Relaxed structures from a DFT study of interstitial F in amorphous In-Ga-Zn oxide (In:Ga:Zn = 2:1:3)

They can include metastable forms and reference structures, such as a clean host or a free molecule. Learned potentials proposed many of the starting structures, and made any amorphous part.

A periodic cell (FGa12In24O90Zn36, charge -1), relaxed in r2SCAN:
163
Lattice="12.5601 0 0 0 12.5601 0 0 0 12.5601" pbc="T T T"
O 3.157 0.607 0.069
O 0.043 1.404 0.197
Zn 11.05 5.287 0.235
In 8.762 2.718 0.328
O 0.934 11.1 0.285
O 5.594 2.282 0.439
O 9.106 4.947 0.419
In 9.208 9.771 0.404
Zn 3.226 8.238 0.601
Ga 6.121 0.538 0.656
Zn 12.416 7.923 1.036
O 10.264 11.683 1.04
O 7.841 0.861 1.075
In 3.529 2.565 1.059
O 7.12 9.994 1.116
O 6.944 6.406 1.338
In 3.046 11.325 1.326
O 10.339 1.764 1.359
O 1.445 3.296 1.464
O 3.778 4.945 1.54
O 12.047 6.071 1.602
F 4.916 7.896 1.558
Zn 12.177 11.265 1.747
In 1.675 5.457 1.793
O 1.754 7.612 1.75
O 5.233 11.969 1.799
Ga 8.17 5.266 2.072
Zn 7.289 8.203 2.08
Ga 9.169 0.272 2.19
O 9.281 8.786 2.247
In 12.441 2.116 2.28
O 8.044 3.432 2.331
O 12.26 9.411 2.341
Zn 5.139 6.048 2.424
O 2.594 0.119 2.821
O 3.316 9.775 2.825
Ga 6.417 10.863 2.802
O 12.259 0.158 2.985
O 4.47 2.413 2.991
Zn 6.273 3.268 3.291
Zn 11.121 5.722 3.283
O 9.211 6.117 3.27
Ga 10.749 8.895 3.337
O 8.059 11.619 3.281
Zn 4.352 0.482 3.445
O 11.439 3.726 3.423
In 1.512 9.022 3.498
Zn 9.545 3.065 3.721
O 6.496 9.191 3.675
O 9.473 1.095 3.861
O 1.77 4.885 3.915
O 6.418 5.175 3.886
Zn 2.983 3.264 3.961
Zn 4.558 8.83 4.004
O 4.256 6.861 4.1
O 11.494 7.434 4.134
O 1.315 2.156 4.186
Zn 10.841 12.338 4.285
O 10.53 10.384 4.439
O 5.565 11.912 4.374
In 1.336 0.009 4.534
Zn 8.616 10.124 4.59
O 0.951 10.554 4.721
O 6.99 2.408 4.872
Zn 2.542 6.324 4.864
In 7.396 0.322 5.061
In 0.28 3.702 5.117
In 8.334 6.238 5.138
O 9.234 4.237 5.315
O 1.707 7.952 5.38
O 4.055 3.614 5.604
In 5.16 5.588 5.58
O 8.659 8.387 5.569
Zn 12.391 7.459 5.815
O 11.934 12.427 5.873
O 2.895 0.204 5.998
O 4.654 9.355 6.011
Zn 12.041 10.456 5.954
O 7.619 10.977 6.103
O 12.393 5.546 6.228
Zn 4.729 11.752 6.169
Zn 5.618 2.7 6.3
Zn 8.314 2.809 6.292
O 6.683 6.753 6.43
In 6.713 8.961 6.361
O 11.481 2.774 6.472
O 8.796 0.945 6.598
Zn 2.975 2.133 6.587
O 5.861 0.882 6.708
Zn 10.683 1.021 6.724
O 3.372 6.246 6.851
O 11.597 8.836 6.949
O 1.486 3.374 6.976
In 10.558 4.568 7.047
O 9.333 6.251 7.158
Zn 9.78 8.175 7.199
In 3.042 8.485 7.157
O 5.9 4.394 7.527
O 1.788 10.067 7.731
Zn 8.225 11.886 7.717
In 1.367 5.354 7.778
O 8.714 3.597 8.051
In 2.474 12.048 8.12
O 4.632 11.559 8.18
Zn 4.265 4.931 8.256
In 7.676 5.493 8.325
O 0.507 0.236 8.404
O 3.288 1.515 8.364
In 0.19 2.374 8.37
Zn 0.339 9.003 8.449
O 7.133 9.458 8.365
O 10.084 11.435 8.394
Zn 5.511 0.805 8.592
O 1.198 7.231 8.673
O 10.781 1.523 8.828
O 11.935 4.435 8.755
Zn 5.382 10.049 9.009
O 3.886 8.703 9.129
O 7.528 0.425 9.183
O 9.46 8.408 9.192
Ga 11.489 12.38 9.217
O 2.757 4.738 9.295
In 8.839 2.072 9.52
Ga 10.031 10.1 9.617
O 6.735 6.789 9.714
Zn 3.108 2.757 9.836
O 11.86 9.895 9.793
Ga 7.627 8.516 9.969
O 9.154 5.487 10.059
O 5.071 1.888 10.185
Ga 10.908 4.923 10.203
O 1.157 2.157 10.27
Zn 4.94 7.518 10.326
O 2.713 11.752 10.288
Zn 2.953 9.787 10.571
In 1.454 6.827 10.721
O 6.032 9.181 10.734
Zn 10.261 7.629 10.931
Zn 7.913 12.225 10.95
Zn 4.28 0.229 11.01
O 11.7 6.432 10.998
O 8.875 10.535 10.994
O 11.814 12.092 11.039
O 7.745 3.101 11.072
Ga 5.901 3.06 11.324
O 1.374 8.842 11.281
O 9.406 1.048 11.364
In 1.32 0.291 11.483
O 5.732 4.879 11.479
O 3.526 7.03 11.523
Ga 12.529 10.037 11.548
O 11.296 3.756 11.606
In 7.623 5.87 11.645
O 3.174 3.368 11.723
O 8.464 7.889 11.668
O 6.05 12.086 11.654
In 0.86 3.403 11.908
Zn 3.841 5.197 12.092
O 1.391 5.407 12.196
O 11.192 8.964 12.342
Ga 10.897 0.614 12.391
O 3.791 9.988 12.421
Zn 5.742 10.14 12.354

A periodic cell (FGa12In24O90Zn36, charge -1), relaxed in HSE06:
163
Lattice="12.5601 0 0 0 12.5601 0 0 0 12.5601" pbc="T T T"
O 3.143 0.599 0.081
O 0.04 1.391 0.192
In 8.782 2.725 0.331
Zn 10.951 5.284 0.287
O 0.925 11.091 0.315
In 9.211 9.797 0.434
O 5.575 2.261 0.458
O 9.026 4.915 0.483
Zn 3.184 8.237 0.558
Ga 6.122 0.523 0.665
O 7.856 0.829 1.034
In 3.501 2.57 1.039
Zn 12.391 7.913 1.064
O 7.128 9.999 1.123
O 10.278 11.685 1.071
O 6.937 6.444 1.281
In 3.05 11.308 1.312
O 10.345 1.758 1.356
O 1.407 3.284 1.459
O 3.701 4.91 1.482
F 4.875 7.891 1.506
O 12.011 6.063 1.627
O 1.731 7.599 1.737
In 1.634 5.445 1.781
Zn 12.176 11.229 1.791
O 5.246 11.954 1.813
Zn 7.324 8.201 2.086
Ga 9.169 0.294 2.191
Ga 7.947 5.198 2.183
O 9.291 8.784 2.248
In 12.423 2.111 2.278
O 8.047 3.343 2.33
Zn 5.056 6.04 2.292
O 12.248 9.357 2.418
O 2.573 0.054 2.822
O 3.328 9.757 2.8
Ga 6.443 10.863 2.811
O 12.272 0.166 2.984
O 4.406 2.363 2.971
Zn 6.237 3.11 3.208
Zn 11.028 5.696 3.257
O 9.104 6.074 3.257
O 8.062 11.646 3.303
Zn 4.321 0.436 3.431
O 11.44 3.713 3.436
Ga 10.716 8.877 3.386
In 1.543 9.046 3.49
O 6.309 5.044 3.559
Zn 9.539 3.078 3.727
O 6.502 9.196 3.68
O 9.488 1.103 3.858
O 1.758 4.892 3.906
Zn 2.975 3.28 3.96
O 4.26 6.83 4.048
Zn 4.571 8.8 3.975
O 1.319 2.161 4.207
O 11.232 7.364 4.267
Zn 10.864 12.364 4.287
O 10.557 10.406 4.437
O 5.58 11.944 4.389
In 1.338 0.021 4.535
Zn 8.664 10.23 4.675
O 0.977 10.57 4.713
O 7.018 2.438 4.871
Zn 2.574 6.308 4.88
In 7.389 0.357 5.079
In 0.285 3.711 5.121
In 8.585 6.384 5.204
O 9.293 4.292 5.348
O 1.682 7.944 5.318
In 5.285 5.554 5.376
O 4.09 3.671 5.589
O 8.731 8.489 5.65
Zn 12.39 7.444 5.79
O 11.945 12.435 5.875
O 2.893 0.219 5.997
O 4.651 9.316 5.979
Zn 12.077 10.463 5.952
O 6.74 6.781 6.132
O 7.6 11.023 6.138
Zn 4.738 11.83 6.178
Zn 5.649 2.749 6.292
Zn 8.363 2.845 6.287
O 12.428 5.539 6.262
In 6.709 8.956 6.285
O 11.506 2.798 6.494
O 8.823 0.97 6.578
Zn 2.965 2.136 6.599
O 5.873 0.938 6.724
Zn 10.715 1.046 6.735
O 3.339 6.297 6.822
O 1.492 3.38 6.985
O 11.641 8.839 6.952
In 10.603 4.587 7.087
In 3.055 8.503 7.121
O 9.365 6.279 7.244
Zn 9.818 8.243 7.286
O 6.003 4.472 7.431
O 1.803 10.061 7.729
Zn 8.275 11.942 7.718
In 1.415 5.359 7.795
O 8.766 3.583 8.074
Zn 4.315 4.997 8.085
In 2.48 12.05 8.125
O 4.638 11.563 8.169
O 7.081 9.327 8.305
O 0.519 0.248 8.393
O 3.304 1.498 8.362
In 0.201 2.388 8.38
In 7.744 5.436 8.404
O 10.105 11.438 8.433
Zn 0.355 8.991 8.464
Zn 5.513 0.811 8.604
O 1.152 7.189 8.736
O 10.799 1.527 8.83
O 11.933 4.437 8.799
Zn 5.385 10.018 8.949
O 3.87 8.709 9.108
O 7.551 0.436 9.195
O 2.872 4.702 9.206
O 9.445 8.46 9.235
Ga 11.512 12.399 9.223
In 8.867 2.063 9.539
O 6.723 6.741 9.709
Ga 10.041 10.136 9.69
Zn 3.116 2.773 9.813
O 11.856 9.847 9.829
Ga 7.6 8.459 9.936
O 9.142 5.461 10.116
O 5.069 1.889 10.202
Ga 10.908 4.932 10.245
O 1.143 2.159 10.272
Zn 4.915 7.525 10.308
O 2.7 11.761 10.29
Zn 2.95 9.792 10.559
O 6.035 9.174 10.704
In 1.395 6.847 10.766
Zn 4.271 0.237 11.027
Zn 10.245 7.663 10.966
O 11.838 12.075 11.036
Zn 7.918 12.258 10.982
O 7.746 3.035 11.081
O 11.656 6.444 11.054
O 8.914 10.592 11.061
Ga 5.914 3.042 11.347
O 1.381 8.851 11.311
O 9.449 1.053 11.362
In 1.322 0.291 11.496
O 5.749 4.853 11.526
O 3.495 7.012 11.492
O 11.28 3.77 11.647
Ga 12.532 10.04 11.572
O 3.134 3.346 11.712
In 7.607 5.898 11.723
O 8.439 7.901 11.657
O 6.042 12.086 11.661
In 0.83 3.392 11.909
Zn 3.814 5.172 12.033
O 1.357 5.391 12.183
Zn 5.759 10.127 12.335
Ga 10.907 0.595 12.403
O 11.193 8.985 12.382
O 3.796 9.993 12.407
